Relaxed structures from a DFT study of Ir on Ag's site in Ag (Fm-3m)

They can include metastable forms and reference structures, such as a clean host or a free molecule. Learned potentials proposed many of the starting structures, and made any amorphous part.

A periodic cell (Ag215Ir), relaxed in r2SCAN:
216
Lattice="0 12.314 12.314 12.314 0 12.314 12.314 12.314 0" pbc="T T T"
Ir 0 0 0
Ag 2.026 2.026 0
Ag 4.092 4.092 0
Ag 6.157 6.157 0
Ag 8.222 8.222 0
Ag 10.288 10.288 0
Ag 2.026 0 2.026
Ag 0 2.026 2.026
Ag 12.314 10.288 2.026
Ag 10.288 12.314 2.026
Ag 6.155 4.104 2.051
Ag 4.104 6.155 2.051
Ag 8.21 6.159 2.051
Ag 6.159 8.21 2.051
Ag 4.092 0 4.092
Ag 6.155 2.051 4.104
Ag 0 4.092 4.092
Ag 4.103 4.103 4.103
Ag 8.21 4.104 4.104
Ag 2.051 6.155 4.104
Ag 6.157 6.157 4.104
Ag 10.263 6.159 4.104
Ag 4.104 8.21 4.104
Ag 8.211 8.211 4.103
Ag 12.314 8.222 4.092
Ag 6.159 10.263 4.104
Ag 10.266 10.266 4.099
Ag 14.362 10.266 4.099
Ag 8.222 12.314 4.092
Ag 12.314 12.314 4.118
Ag 10.266 14.362 4.099
Ag 14.362 14.362 4.099
Ag 6.157 0 6.157
Ag 4.104 2.051 6.155
Ag 8.21 2.051 6.159
Ag 2.051 4.104 6.155
Ag 6.157 4.104 6.157
Ag 10.263 4.104 6.159
Ag 0 6.157 6.157
Ag 4.104 6.157 6.157
Ag 8.21 6.157 6.157
Ag 12.314 6.157 6.157
Ag 2.051 8.21 6.159
Ag 6.157 8.21 6.157
Ag 10.263 8.21 6.155
Ag 14.365 8.21 6.155
Ag 4.104 10.263 6.159
Ag 8.21 10.263 6.155
Ag 12.314 10.26 6.158
Ag 16.418 10.263 6.155
Ag 6.157 12.314 6.157
Ag 10.26 12.314 6.158
Ag 14.368 12.314 6.158
Ag 8.21 14.365 6.155
Ag 12.314 14.368 6.158
Ag 10.263 16.418 6.155
Ag 8.222 0 8.222
Ag 6.159 2.051 8.21
Ag 4.104 4.104 8.21
Ag 8.211 4.103 8.211
Ag 12.314 4.092 8.222
Ag 2.051 6.159 8.21
Ag 6.157 6.157 8.21
Ag 10.263 6.155 8.21
Ag 14.365 6.155 8.21
Ag 0 8.222 8.222
Ag 4.103 8.211 8.211
Ag 8.21 8.21 8.21
Ag 12.314 8.209 8.209
Ag 16.418 8.21 8.21
Ag 6.155 10.263 8.21
Ag 10.262 10.262 8.209
Ag 14.366 10.262 8.209
Ag 18.473 10.263 8.21
Ag 4.092 12.314 8.222
Ag 8.209 12.314 8.209
Ag 12.314 12.314 8.21
Ag 16.419 12.314 8.209
Ag 6.155 14.365 8.21
Ag 10.262 14.366 8.209
Ag 14.366 14.366 8.209
Ag 8.21 16.418 8.21
Ag 12.314 16.419 8.209
Ag 10.263 18.473 8.21
Ag 10.288 0 10.288
Ag 12.314 2.026 10.288
Ag 6.159 4.104 10.263
Ag 10.266 4.099 10.266
Ag 14.362 4.099 10.266
Ag 4.104 6.159 10.263
Ag 8.21 6.155 10.263
Ag 12.314 6.158 10.26
Ag 16.418 6.155 10.263
Ag 6.155 8.21 10.263
Ag 10.262 8.209 10.262
Ag 14.366 8.209 10.262
Ag 18.473 8.21 10.263
Ag 0 10.288 10.288
Ag 4.099 10.266 10.266
Ag 8.209 10.262 10.262
Ag 12.314 10.262 10.262
Ag 16.418 10.262 10.262
Ag 20.529 10.266 10.266
Ag 2.026 12.314 10.288
Ag 6.158 12.314 10.26
Ag 10.261 12.314 10.261
Ag 14.366 12.314 10.262
Ag 18.47 12.314 10.26
Ag 4.099 14.362 10.266
Ag 8.209 14.366 10.262
Ag 12.314 14.366 10.261
Ag 16.418 14.366 10.262
Ag 20.529 14.362 10.266
Ag 6.155 16.418 10.263
Ag 10.262 16.418 10.262
Ag 14.366 16.418 10.262
Ag 8.21 18.473 10.263
Ag 12.314 18.47 10.26
Ag 10.266 20.529 10.266
Ag 14.362 20.529 10.266
Ag 10.288 2.026 12.314
Ag 8.222 4.092 12.314
Ag 12.314 4.118 12.314
Ag 6.157 6.157 12.314
Ag 10.26 6.158 12.314
Ag 14.368 6.158 12.314
Ag 4.092 8.222 12.314
Ag 8.209 8.209 12.314
Ag 12.314 8.21 12.314
Ag 16.419 8.209 12.314
Ag 2.026 10.288 12.314
Ag 6.158 10.26 12.314
Ag 10.261 10.261 12.314
Ag 14.366 10.262 12.314
Ag 18.47 10.26 12.314
Ag 4.118 12.314 12.314
Ag 8.21 12.314 12.314
Ag 12.314 12.314 12.314
Ag 16.418 12.314 12.314
Ag 20.51 12.314 12.314
Ag 6.158 14.368 12.314
Ag 10.261 14.366 12.314
Ag 14.366 14.366 12.314
Ag 18.47 14.368 12.314
Ag 8.209 16.419 12.314
Ag 12.314 16.418 12.314
Ag 16.419 16.419 12.314
Ag 10.26 18.47 12.314
Ag 14.368 18.47 12.314
Ag 12.314 20.51 12.314
Ag 10.266 4.099 14.362
Ag 14.362 4.099 14.362
Ag 8.21 6.155 14.365
Ag 12.314 6.158 14.368
Ag 6.155 8.21 14.365
Ag 10.262 8.209 14.366
Ag 14.366 8.209 14.366
Ag 4.099 10.266 14.362
Ag 8.209 10.262 14.366
Ag 12.314 10.261 14.366
Ag 16.418 10.262 14.366
Ag 20.529 10.266 14.362
Ag 6.158 12.314 14.368
Ag 10.261 12.314 14.366
Ag 14.366 12.314 14.366
Ag 18.47 12.314 14.368
Ag 4.099 14.362 14.362
Ag 8.209 14.366 14.366
Ag 12.314 14.366 14.366
Ag 16.418 14.366 14.366
Ag 20.529 14.362 14.362
Ag 10.262 16.418 14.366
Ag 14.366 16.418 14.366
Ag 18.473 16.418 14.365
Ag 12.314 18.47 14.368
Ag 16.418 18.473 14.365
Ag 10.266 20.529 14.362
Ag 14.362 20.529 14.362
Ag 10.263 6.155 16.418
Ag 8.21 8.21 16.418
Ag 12.314 8.209 16.419
Ag 6.155 10.263 16.418
Ag 10.262 10.262 16.418
Ag 14.366 10.262 16.418
Ag 8.209 12.314 16.419
Ag 12.314 12.314 16.418
Ag 16.419 12.314 16.419
Ag 10.262 14.366 16.418
Ag 14.366 14.366 16.418
Ag 18.473 14.365 16.418
Ag 12.314 16.419 16.419
Ag 16.418 16.418 16.418
Ag 20.525 16.417 16.417
Ag 14.365 18.473 16.418
Ag 18.471 18.471 16.418
Ag 16.417 20.525 16.417
Ag 10.263 8.21 18.473
Ag 8.21 10.263 18.473
Ag 12.314 10.26 18.47
Ag 10.26 12.314 18.47
Ag 14.368 12.314 18.47
Ag 12.314 14.368 18.47
Ag 16.418 14.365 18.473
Ag 14.365 16.418 18.473
Ag 18.471 16.418 18.471
Ag 16.418 18.471 18.471
Ag 20.524 18.471 18.471
Ag 18.471 20.524 18.471
Ag 10.266 10.266 20.529
Ag 14.362 10.266 20.529
Ag 12.314 12.314 20.51
Ag 10.266 14.362 20.529
Ag 14.362 14.362 20.529
Ag 16.417 16.417 20.525
Ag 18.471 18.471 20.524
Ag 20.525 20.525 20.525
